Relaxed structures: Rb2CuNiCl6

Biaxial strain was applied to Rb2CuNiCl6 in the (0001) plane. Positive strain is tensile. The atoms and the rest of the lattice relaxed, so that the only stress is the imposed one.

Rb2CuNiCl6 (P-3m1), -1% biaxial strain in the (0001) plane, spin-polarized, relaxed in r2SCAN (VASP):
{"group": "P-3m1", "cell": {"a": 6.89, "c": 5.922}, "sites": [["Cl", "6i", 0.1597, 0.3193, 0.747], ["Cu", "1a", 0, 0, 0], ["Ni", "1b", 0, 0, 0.5], ["Rb", "2d", "1/3", "2/3", 0.2472]]}

Rb2CuNiCl6 (P-3m1), -1% biaxial strain in the (0001) plane, spin-polarized, relaxed in PBEsol (VASP) (doubtful):
{"group": "P-3m1", "cell": {"a": 6.774, "c": 5.835}, "sites": [["Cl", "6i", 0.1604, 0.3209, 0.742], ["Cu", "1a", 0, 0, 0], ["Ni", "1b", 0, 0, 0.5], ["Rb", "2d", "1/3", "2/3", 0.2502]]}

Rb2CuNiCl6 (P-3m1), +1% biaxial strain in the (0001) plane, spin-polarized, relaxed in r2SCAN (VASP):
{"group": "P-3m1", "cell": {"a": 7.03, "c": 5.888}, "sites": [["Cl", "6i", 0.1575, 0.315, 0.747], ["Cu", "1a", 0, 0, 0], ["Ni", "1b", 0, 0, 0.5], ["Rb", "2d", "1/3", "2/3", 0.2477]]}

Rb2CuNiCl6 (P-3m1), +1% biaxial strain in the (0001) plane, spin-polarized, relaxed in PBEsol (VASP) (doubtful):
{"group": "P-3m1", "cell": {"a": 6.911, "c": 5.798}, "sites": [["Cl", "6i", 0.1582, 0.3165, 0.7421], ["Cu", "1a", 0, 0, 0], ["Ni", "1b", 0, 0, 0.5], ["Rb", "2d", "1/3", "2/3", 0.2513]]}

Rb2CuNiCl6 (P-3m1), +2% biaxial strain in the (0001) plane, spin-polarized, relaxed in r2SCAN (VASP):
{"group": "P-3m1", "cell": {"a": 7.099, "c": 5.873}, "sites": [["Cl", "6i", 0.1564, 0.3127, 0.747], ["Cu", "1a", 0, 0, 0], ["Ni", "1b", 0, 0, 0.5], ["Rb", "2d", "1/3", "2/3", 0.2479]]}

Rb2CuNiCl6 (P-3m1), +2% biaxial strain in the (0001) plane, spin-polarized, relaxed in PBEsol (VASP) (doubtful):
{"group": "P-3m1", "cell": {"a": 6.979, "c": 5.781}, "sites": [["Cl", "6i", 0.1571, 0.3142, 0.7422], ["Cu", "1a", 0, 0, 0], ["Ni", "1b", 0, 0, 0.5], ["Rb", "2d", "1/3", "2/3", 0.2519]]}

Rb2CuNiCl6 (P-3m1), +2% biaxial strain in the (0001) plane, other dimensions held, spin-polarized, relaxed in r2SCAN (VASP):
{"group": "P-3m1", "cell": {"a": 7.099, "c": 5.903}, "sites": [["Cl", "6i", 0.1561, 0.3122, 0.7469], ["Cu", "1a", 0, 0, 0], ["Ni", "1b", 0, 0, 0.5], ["Rb", "2d", "1/3", "2/3", 0.2482]]}

Rb2CuNiCl6 (P-3m1), +2% biaxial strain in the (0001) plane, other dimensions held, spin-polarized, relaxed in PBEsol (VASP) (doubtful):
{"group": "P-3m1", "cell": {"a": 6.979, "c": 5.817}, "sites": [["Cl", "6i", 0.1567, 0.3135, 0.7421], ["Cu", "1a", 0, 0, 0], ["Ni", "1b", 0, 0, 0.5], ["Rb", "2d", "1/3", "2/3", 0.2528]]}
